Relaxed crystal structures

AgZn2InSe4 (I-42m), relaxed in HSE06:
{"group": "I-42m", "cell": {"a": 5.898, "c": 11.756}, "sites": [["Ag", "2a", 0, 0, 0], ["Zn", "4d", 0, 0.5, 0.25], ["In", "2b", 0, 0, 0.5], ["Se", "8i", 0.2466, 0.2466, 0.3655]]}

HgCd2ZnSe4 (I-42m), relaxed in HSE06:
{"group": "I-42m", "cell": {"a": 6.039, "c": 12.056}, "sites": [["Hg", "2a", 0, 0, 0], ["Cd", "4d", 0, 0.5, 0.25], ["Zn", "2b", 0, 0, 0.5], ["Se", "8i", 0.236, 0.236, 0.3801]]}

Zn2AuInSe4 (I-42m), relaxed in HSE06:
{"group": "I-42m", "cell": {"a": 5.872, "c": 11.732}, "sites": [["Au", "2a", 0, 0, 0], ["Zn", "4d", 0, 0.5, 0.25], ["In", "2b", 0, 0, 0.5], ["Se", "8i", 0.2492, 0.2492, 0.3665]]}

AgZn2InS4 (Pc), relaxed in HSE06:
{"group": "Pn", "cell": {"a": 7.937, "b": 6.874, "c": 6.515, "beta": 90.02}, "sites": [["Zn", "2a", 0.25, 0.3246, 0], ["Ag", "2a", 0.7506, 0.3379, 0.007], ["Zn", "2a", 0.0008, 0.8344, -0.0002], ["In", "2a", -0.0009, 0.1629, 0.4998], ["S", "2a", 0.2581, 0.3143, 0.3618], ["S", "2a", 0.7421, 0.3456, 0.3982], ["S", "2a", 0.9875, 0.8291, 0.3615], ["S", "2a", 0.0127, 0.1566, 0.8798]]}
